Relaxed structures: Fm-3m BaF2(111) on R-3m Sb2Te3(0001)

7 cells of BaF2(111) on 7 of Sb2Te3(0001), with [1-32] along [41-50]; the film is strained by −1.6% and −1.6% in the plane and +1.5% along its normal. The learned potential PET-MAD placed the film on the substrate, for up to three pairs of terminations. DFT then relaxed up to 6 Å on each side of the interface, with the rest of the substrate held and the rest of the film rigid, and the same atoms of each slab alone.

The interface (42 Ba, 84 F, 42 Sb and 63 Te atoms), relaxed in r2SCAN+rVV10:
231
Lattice="-2.141 11.1251 0 -8.5641 -7.4168 0 0 0 64" pbc="T T F"
Te -6.418 -3.708 6.565
Te -8.559 0 6.565
Te -4.277 0 6.565
Te -10.7 3.709 6.565
Te -6.418 3.709 6.565
Te -2.136 3.709 6.565
Te -4.277 7.417 6.565
Sb -8.56 -2.469 8.256
Sb -4.278 -2.469 8.256
Sb -6.419 1.239 8.256
Sb -2.137 1.239 8.256
Sb -8.56 4.948 8.256
Sb -4.278 4.948 8.256
Sb -2.137 8.656 8.256
Te -8.562 -4.942 10.228
Te -6.421 -1.234 10.228
Te -2.139 -1.234 10.228
Te -8.562 2.474 10.228
Te -4.28 2.474 10.228
Te -6.421 6.183 10.228
Te -2.139 6.183 10.228
Sb -6.423 -3.708 12.196
Sb -8.564 0 12.196
Sb -4.282 0 12.196
Sb 0 0 12.196
Sb -6.423 3.708 12.196
Sb -2.141 3.708 12.196
Sb -4.282 7.417 12.196
Te -8.564 -2.472 13.897
Te -4.282 -2.472 13.897
Te -6.423 1.236 13.897
Te -2.141 1.236 13.897
Te -8.564 4.944 13.897
Te -4.282 4.944 13.897
Te -2.141 8.653 13.897
Te -8.564 -4.945 16.926
Te -6.423 -1.236 16.926
Te -2.141 -1.236 16.926
Te -8.564 2.472 16.926
Te -4.282 2.472 16.926
Te -6.423 6.181 16.926
Te -2.141 6.181 16.926
Sb -6.423 -3.708 18.627
Sb -8.564 0 18.627
Sb -4.282 0 18.627
Sb 0 0 18.627
Sb -6.423 3.708 18.627
Sb -2.141 3.708 18.627
Sb -4.282 7.417 18.627
Te -8.564 -2.472 20.601
Te -4.282 -2.472 20.601
Te -6.423 1.236 20.601
Te -2.141 1.236 20.601
Te -8.564 4.944 20.601
Te -4.282 4.944 20.601
Te -2.141 8.653 20.601
Sb -8.564 -4.945 22.575
Sb -6.423 -1.236 22.575
Sb -2.141 -1.236 22.575
Sb -8.564 2.472 22.575
Sb -4.282 2.472 22.575
Sb -6.423 6.181 22.575
Sb -2.141 6.181 22.575
Te -6.423 -3.708 24.276
Te -8.564 0 24.276
Te -4.282 0 24.276
Te 0 0 24.276
Te -6.423 3.708 24.276
Te -2.141 3.708 24.276
Te -4.282 7.417 24.276
Te -8.564 -2.472 27.305
Te -4.282 -2.472 27.305
Te -6.423 1.236 27.305
Te -2.141 1.236 27.305
Te -8.564 4.944 27.305
Te -4.282 4.944 27.305
Te -2.141 8.653 27.305
Sb -8.564 -4.945 29.006
Sb -6.423 -1.236 29.006
Sb -2.141 -1.236 29.006
Sb -8.564 2.472 29.006
Sb -4.282 2.472 29.006
Sb -6.423 6.181 29.006
Sb -2.141 6.181 29.006
Te -6.432 -3.712 30.952
Te -8.568 0.003 31.01
Te -4.29 0.009 30.969
Te -6.416 3.703 30.959
Te -2.137 3.707 30.975
Te -4.284 7.431 30.957
Te -2.149 11.116 30.972
Sb -8.545 -2.46 32.945
Sb -2.146 1.23 32.926
Sb -6.442 1.251 32.944
Sb -8.585 4.943 32.941
Sb -4.285 4.933 32.938
Sb -2.145 8.629 32.947
Sb -4.277 -2.463 32.95
Te -8.542 -4.986 34.627
Te -6.418 -1.22 34.641
Te -2.187 -1.242 34.636
Te -8.581 2.471 34.637
Te -4.266 2.52 34.63
Te -6.427 6.181 34.617
Te -2.13 6.168 34.638
F -5.058 -2.576 37.638
F -8.434 0.074 37.608
F -7.824 4.317 37.63
F -3.854 5.893 37.637
F -9.068 -4.138 37.681
F -4.459 1.631 37.687
F -3.2 10.153 37.667
Ba -8.122 -6.445 38.52
Ba -7.511 -2.209 38.505
Ba -3.528 -0.648 38.522
Ba -6.918 2.013 38.503
Ba -2.946 3.604 38.528
Ba -6.296 6.253 38.511
Ba -2.312 7.834 38.499
F -6.595 -4.505 39.457
F -5.986 -0.283 39.453
F -2.007 1.309 39.461
F -9.351 2.368 39.45
F -5.388 3.952 39.458
F -1.402 5.553 39.453
F -4.751 8.187 39.456
F -8.121 -6.456 41.177
F -7.512 -2.216 41.172
F -3.536 -0.637 41.179
F -6.905 2.016 41.17
F -2.929 3.609 41.179
F -6.29 6.258 41.179
F -2.312 7.844 41.168
Ba -6.596 -4.514 42.123
Ba -5.984 -0.278 42.12
Ba -2.008 1.31 42.123
Ba -9.35 2.369 42.119
Ba -5.377 3.958 42.123
Ba -1.396 5.55 42.12
Ba -4.758 8.194 42.122
F -9.042 -4.163 43.053
F -5.066 -2.574 43.053
F -8.43 0.075 43.053
F -4.454 1.664 43.053
F -7.819 4.313 43.053
F -3.842 5.902 43.053
F -3.231 10.14 43.053
F -6.596 -4.515 44.811
F -5.984 -0.277 44.811
F -2.008 1.312 44.811
F -9.348 2.372 44.811
F -5.372 3.961 44.811
F -1.396 5.55 44.811
F -4.761 8.199 44.811
Ba -9.043 -4.162 45.736
Ba -5.066 -2.573 45.736
Ba -8.431 0.076 45.736
Ba -4.455 1.665 45.736
Ba -7.819 4.314 45.736
Ba -3.843 5.903 45.736
Ba -3.231 10.141 45.736
F -8.124 -6.459 46.66
F -7.513 -2.221 46.66
F -3.537 -0.631 46.66
F -6.901 2.017 46.66
F -2.925 3.607 46.66
F -6.289 6.256 46.66
F -2.313 7.845 46.66
F -9.043 -4.162 48.418
F -5.067 -2.573 48.418
F -8.431 0.076 48.418
F -4.455 1.665 48.418
F -7.819 4.314 48.418
F -3.843 5.904 48.418
F -3.231 10.142 48.418
Ba -8.125 -6.458 49.343
Ba -7.513 -2.22 49.343
Ba -3.537 -0.631 49.343
Ba -6.902 2.018 49.343
Ba -2.925 3.608 49.343
Ba -6.29 6.256 49.343
Ba -2.314 7.846 49.343
F -6.595 -4.516 50.267
F -5.983 -0.278 50.267
F -2.007 1.311 50.267
F -9.348 2.371 50.267
F -5.372 3.96 50.267
F -1.395 5.549 50.267
F -4.76 8.198 50.267
F -8.125 -6.458 52.025
F -7.513 -2.22 52.025
F -3.537 -0.63 52.025
F -6.902 2.019 52.025
F -2.925 3.608 52.025
F -6.29 6.257 52.025
F -2.314 7.846 52.025
Ba -6.597 -4.518 52.961
Ba -5.985 -0.28 52.961
Ba -2.009 1.309 52.961
Ba -9.35 2.369 52.961
Ba -5.373 3.958 52.961
Ba -1.397 5.547 52.961
Ba -4.761 8.196 52.961
F -9.043 -4.162 53.903
F -5.066 -2.573 53.903
F -8.431 0.076 53.903
F -4.455 1.665 53.903
F -7.819 4.314 53.903
F -3.843 5.904 53.903
F -3.231 10.142 53.903
F -6.592 -4.518 55.621
F -5.981 -0.28 55.621
F -2.004 1.309 55.621
F -9.345 2.369 55.621
F -5.369 3.958 55.621
F -1.393 5.547 55.621
F -4.757 8.196 55.621
Ba -9.039 -4.167 56.564
Ba -5.063 -2.578 56.564
Ba -8.427 0.071 56.564
Ba -4.451 1.66 56.564
Ba -7.816 4.309 56.564
Ba -3.84 5.898 56.564
Ba -3.228 10.136 56.564
F -8.121 -6.46 57.435
F -7.51 -2.222 57.435
F -3.533 -0.632 57.435
F -6.898 2.016 57.435
F -2.922 3.606 57.435
F -6.286 6.255 57.435
F -2.31 7.844 57.435

The strained slab of Fm-3m BaF2(111) alone (42 Ba and 84 F atoms), relaxed in r2SCAN+rVV10:
126
Lattice="-2.141 11.1251 0 -8.5641 -7.4168 0 0 0 33.6" pbc="T T F"
F -9.041 -4.167 6.907
F -5.066 -2.576 6.905
F -8.431 0.071 6.906
F -4.454 1.66 6.904
F -7.82 4.309 6.905
F -3.842 5.899 6.905
F -3.23 10.137 6.907
Ba -8.127 -6.463 7.776
Ba -7.515 -2.224 7.776
Ba -3.539 -0.635 7.776
Ba -6.905 2.013 7.775
Ba -2.929 3.602 7.775
Ba -6.293 6.252 7.775
Ba -2.316 7.841 7.776
F -6.591 -4.52 8.718
F -5.984 -0.282 8.719
F -2.008 1.308 8.718
F -9.348 2.366 8.719
F -5.372 3.955 8.717
F -1.396 5.545 8.718
F -4.76 8.194 8.719
F -8.123 -6.457 10.435
F -7.512 -2.221 10.437
F -3.537 -0.631 10.436
F -6.901 2.018 10.435
F -2.926 3.607 10.435
F -6.288 6.255 10.436
F -2.313 7.845 10.435
Ba -6.596 -4.517 11.379
Ba -5.985 -0.279 11.379
Ba -2.009 1.311 11.378
Ba -9.349 2.37 11.378
Ba -5.373 3.959 11.377
Ba -1.397 5.548 11.378
Ba -4.761 8.197 11.379
F -9.042 -4.163 12.314
F -5.066 -2.574 12.314
F -8.43 0.075 12.314
F -4.454 1.664 12.314
F -7.819 4.313 12.314
F -3.842 5.902 12.314
F -3.231 10.14 12.314
F -6.596 -4.515 14.071
F -5.984 -0.277 14.071
F -2.008 1.312 14.071
F -9.348 2.372 14.071
F -5.372 3.961 14.071
F -1.396 5.55 14.071
F -4.761 8.199 14.071
Ba -9.043 -4.162 14.996
Ba -5.066 -2.573 14.996
Ba -8.431 0.076 14.996
Ba -4.455 1.665 14.996
Ba -7.819 4.314 14.996
Ba -3.843 5.903 14.996
Ba -3.231 10.141 14.996
F -8.124 -6.459 15.921
F -7.513 -2.221 15.921
F -3.537 -0.631 15.921
F -6.901 2.017 15.921
F -2.925 3.607 15.921
F -6.289 6.256 15.921
F -2.313 7.845 15.921
F -9.043 -4.162 17.678
F -5.067 -2.573 17.678
F -8.431 0.076 17.678
F -4.455 1.665 17.678
F -7.819 4.314 17.678
F -3.843 5.904 17.678
F -3.231 10.142 17.678
Ba -8.125 -6.458 18.603
Ba -7.513 -2.22 18.603
Ba -3.537 -0.631 18.603
Ba -6.902 2.018 18.603
Ba -2.925 3.608 18.603
Ba -6.29 6.256 18.603
Ba -2.314 7.846 18.603
F -6.595 -4.516 19.528
F -5.983 -0.278 19.528
F -2.007 1.311 19.528
F -9.348 2.371 19.528
F -5.372 3.96 19.528
F -1.395 5.549 19.528
F -4.76 8.198 19.528
F -8.125 -6.458 21.285
F -7.513 -2.22 21.285
F -3.537 -0.63 21.285
F -6.902 2.019 21.285
F -2.925 3.608 21.285
F -6.29 6.257 21.285
F -2.314 7.846 21.285
Ba -6.597 -4.518 22.221
Ba -5.985 -0.28 22.221
Ba -2.009 1.309 22.221
Ba -9.35 2.369 22.221
Ba -5.373 3.958 22.221
Ba -1.397 5.547 22.221
Ba -4.761 8.196 22.221
F -9.043 -4.162 23.163
F -5.066 -2.573 23.163
F -8.431 0.076 23.163
F -4.455 1.665 23.163
F -7.819 4.314 23.163
F -3.843 5.904 23.163
F -3.231 10.142 23.163
F -6.592 -4.518 24.882
F -5.981 -0.28 24.882
F -2.004 1.309 24.882
F -9.345 2.369 24.882
F -5.369 3.958 24.882
F -1.393 5.547 24.882
F -4.757 8.196 24.882
Ba -9.039 -4.167 25.825
Ba -5.063 -2.578 25.825
Ba -8.427 0.071 25.825
Ba -4.451 1.66 25.825
Ba -7.816 4.309 25.825
Ba -3.84 5.898 25.825
Ba -3.228 10.136 25.825
F -8.121 -6.46 26.696
F -7.51 -2.222 26.696
F -3.533 -0.632 26.696
F -6.898 2.016 26.696
F -2.922 3.606 26.696
F -6.286 6.255 26.696
F -2.31 7.844 26.696
